Relaxed surfaces of Ru2O5 (P42/mnm)

Miller indices refer to the conventional cell with roughly a = 11.0 Å, c = 3.0 Å. A slab's termination, or an adsorbate's site, needn't be the most stable one. Unless it was free, the lattice is the bulk crystal's, which may come from another functional.

A (301) slab (100 O and 40 Ru atoms, net moment 0.3 μB), relaxed in r2SCAN:
140
Lattice="10.8701 0 0 0 14.0814 0 0 0 27.7533" pbc="T T F"
O 5.295 5.591 7.321
O 0.14 12.632 7.321
O 5.553 0.242 7.851
O 10.752 7.283 7.851
Ru 7.322 0.239 8.238
Ru 8.983 7.28 8.238
O 8.125 1.85 8.25
O 8.18 8.891 8.25
O 7.816 5.998 8.39
O 8.489 13.038 8.39
O 6.685 3.785 8.915
Ru 5.898 5.431 8.889
O 9.62 10.826 8.915
Ru 10.407 12.471 8.889
O 10.704 0.133 9.514
O 5.602 7.174 9.514
Ru 4.926 0.037 9.635
Ru 0.509 7.077 9.635
O 4.289 4.824 9.692
O 1.146 11.864 9.692
O 1.852 6.006 9.831
O 3.583 13.047 9.831
O 4.49 1.784 9.891
O 0.945 8.824 9.891
Ru 7.821 2.667 9.956
Ru 8.484 9.708 9.956
O 8.942 4.034 10.479
O 7.364 11.075 10.479
O 8.688 1.287 10.8
O 2.099 3.53 10.761
O 7.617 8.327 10.8
O 3.336 10.57 10.761
O 6.73 5.56 10.987
O 9.575 12.601 10.987
Ru 3.101 4.852 11.09
Ru 2.334 11.893 11.09
O 5.726 0.323 11.27
Ru 10.21 0.316 11.338
Ru 6.095 7.357 11.338
O 10.58 7.364 11.27
O 6.522 2.839 11.356
O 9.784 9.88 11.356
Ru 4.833 1.957 11.842
O 0.04 2.063 11.834
Ru 0.602 8.998 11.842
O 5.395 9.104 11.834
O 4.396 6.628 11.874
O 1.04 13.669 11.874
Ru 7.699 4.27 12.045
Ru 8.606 11.311 12.045
O 4.269 3.829 12.229
O 1.166 10.869 12.229
O 3.289 1.187 12.347
O 2.146 8.228 12.347
O 2.24 5.608 12.559
O 3.195 12.648 12.559
O 8.635 5.744 12.851
O 7.67 12.785 12.851
O 8.656 3.012 13.015
O 7.649 10.053 13.015
O 9.648 0.418 13.262
O 6.657 7.459 13.262
Ru 2.229 0.025 13.358
Ru 3.206 7.065 13.358
Ru 10.291 2.323 13.567
O 6.57 4.741 13.59
Ru 6.014 9.364 13.567
O 9.735 11.782 13.59
O 5.461 2.24 13.681
O 10.845 9.28 13.681
O 0.026 3.997 14.072
O 5.41 11.038 14.072
O 1.135 1.495 14.163
Ru 4.856 3.914 14.187
O 4.3 8.536 14.163
Ru 0.579 10.954 14.187
Ru 7.664 6.212 14.396
Ru 8.641 13.253 14.396
O 4.213 5.819 14.491
O 1.222 12.859 14.491
O 3.221 3.224 14.738
O 2.214 10.265 14.738
O 3.2 0.492 14.902
O 2.235 7.533 14.902
O 7.675 0.629 15.195
O 8.63 7.67 15.195
O 8.724 5.049 15.407
O 7.581 12.09 15.407
O 9.704 2.408 15.524
O 6.601 9.449 15.524
Ru 2.264 1.967 15.708
Ru 3.171 9.007 15.708
O 5.475 4.174 15.919
Ru 10.268 4.28 15.912
O 6.475 6.649 15.88
O 10.83 11.214 15.919
Ru 6.038 11.32 15.912
O 9.831 13.69 15.88
O 1.087 3.397 16.397
Ru 4.775 5.921 16.415
O 4.348 10.438 16.397
Ru 0.66 12.961 16.415
O 0.29 5.913 16.483
O 5.145 12.954 16.483
Ru 8.536 1.384 16.664
Ru 7.769 8.425 16.664
O 1.295 0.677 16.767
O 4.14 7.717 16.767
O 7.534 2.707 16.992
O 3.253 4.95 16.953
O 8.771 9.748 16.992
O 2.182 11.991 16.953
O 3.507 2.202 17.274
O 1.929 9.243 17.274
Ru 2.386 3.569 17.797
Ru 3.049 10.61 17.797
O 7.287 0.231 17.922
O 9.925 4.453 17.862
O 9.018 7.271 17.922
O 6.38 11.494 17.862
O 9.724 1.413 18.061
Ru 10.362 6.2 18.118
O 6.581 8.454 18.061
Ru 5.944 13.241 18.118
O 5.269 6.103 18.239
O 0.166 13.144 18.239
O 1.25 2.452 18.838
O 4.185 9.492 18.838
Ru 0.463 0.806 18.864
Ru 4.972 7.847 18.864
O 2.381 0.239 19.363
O 3.054 7.28 19.363
O 2.69 4.386 19.503
Ru 1.887 5.997 19.515
O 2.745 11.427 19.503
Ru 3.548 13.038 19.515
O 0.118 5.995 19.903
O 5.317 13.035 19.903
O 10.73 0.645 20.433
O 5.575 7.686 20.433
